Relaxed structures from a DFT study of gaseous Co(EtCp)2; name: bis(ethylcyclopentadienyl)cobalt

They can include metastable forms and fragments. An ion may have rearranged or come apart. Learned potentials proposed many of the starting structures.

The neutral form of Co(EtCp)2 (14 C, 1 Co and 18 H atoms, doublet), relaxed in ωB97X-D3(BJ):
33
pbc="F F F"
Co -0.576 -0.449 -0.878
C -0.233 -2.056 0.484
C -0.911 -0.955 1.123
C -0.409 -0.22 2.338
C -1.046 1.151 2.549
C -2.182 -0.8 0.493
C -2.224 -1.693 -0.607
C -1.031 -2.499 -0.587
H 0.752 -2.435 0.757
H 0.686 -0.12 2.265
H -0.593 -0.85 3.227
H -0.602 1.665 3.416
H -0.909 1.79 1.663
H -2.129 1.067 2.733
H -2.935 -0.055 0.742
H -3.037 -1.784 -1.328
H -0.779 -3.281 -1.302
C -0.327 1.62 -1.338
C 0.938 0.977 -1.082
C 1.927 1.404 -0.027
C 2.947 0.331 0.346
C 1.135 -0.016 -2.087
C -0.052 -0.082 -2.859
C -0.942 0.961 -2.417
H -0.748 2.438 -0.753
H 2.456 2.302 -0.391
H 1.372 1.726 0.869
H 3.588 0.07 -0.511
H 2.445 -0.591 0.678
H 3.605 0.677 1.159
H 1.993 -0.68 -2.176
H -0.248 -0.777 -3.676
H -1.931 1.169 -2.824

The cation of Co(EtCp)2 (14 C, 1 Co and 18 H atoms, charge +1, singlet), relaxed in ωB97X-D3(BJ):
33
pbc="F F F"
Co -0.584 -0.453 -0.888
C -0.222 -1.982 0.395
C -0.881 -0.918 1.09
C -0.373 -0.215 2.317
C -1.019 1.141 2.588
C -2.121 -0.685 0.414
C -2.232 -1.607 -0.67
C -1.054 -2.412 -0.682
H 0.764 -2.381 0.635
H 0.722 -0.124 2.248
H -0.559 -0.89 3.17
H -0.572 1.608 3.477
H -0.884 1.832 1.741
H -2.099 1.045 2.778
H -2.845 0.089 0.663
H -3.051 -1.657 -1.388
H -0.814 -3.187 -1.409
C -0.371 1.523 -1.296
C 0.914 0.944 -1.041
C 1.897 1.398 0.001
C 2.961 0.366 0.366
C 1.087 -0.117 -1.987
C -0.066 -0.176 -2.826
C -0.97 0.841 -2.397
H -0.824 2.334 -0.726
H 2.383 2.306 -0.395
H 1.343 1.726 0.894
H 3.599 0.119 -0.496
H 2.512 -0.569 0.735
H 3.619 0.757 1.156
H 1.942 -0.791 -2.037
H -0.243 -0.898 -3.622
H -1.96 1.034 -2.809

The anion of Co(EtCp)2 (14 C, 1 Co and 18 H atoms, charge -1, triplet), relaxed in ωB97X-D3(BJ):
33
pbc="F F F"
Co -0.578 -0.452 -0.883
C -0.253 -2.127 0.59
C -0.965 -1.072 1.236
C -0.488 -0.298 2.44
C -1.04 1.127 2.518
C -2.222 -0.939 0.571
C -2.28 -1.904 -0.479
C -1.063 -2.64 -0.467
H 0.743 -2.481 0.865
H 0.615 -0.258 2.421
H -0.754 -0.838 3.371
H -0.618 1.677 3.377
H -0.807 1.676 1.594
H -2.137 1.123 2.631
H -3.005 -0.22 0.816
H -3.106 -2.038 -1.179
H -0.788 -3.441 -1.155
C -0.263 1.723 -1.379
C 1.007 1.105 -1.174
C 2.011 1.49 -0.115
C 2.909 0.335 0.334
C 1.164 0.112 -2.188
C -0.004 0.116 -3.007
C -0.887 1.114 -2.508
H -0.681 2.529 -0.771
H 2.649 2.321 -0.477
H 1.467 1.887 0.76
H 3.535 -0.028 -0.497
H 2.295 -0.512 0.677
H 3.583 0.642 1.153
H 2.026 -0.546 -2.314
H -0.192 -0.543 -3.857
H -1.874 1.358 -2.905
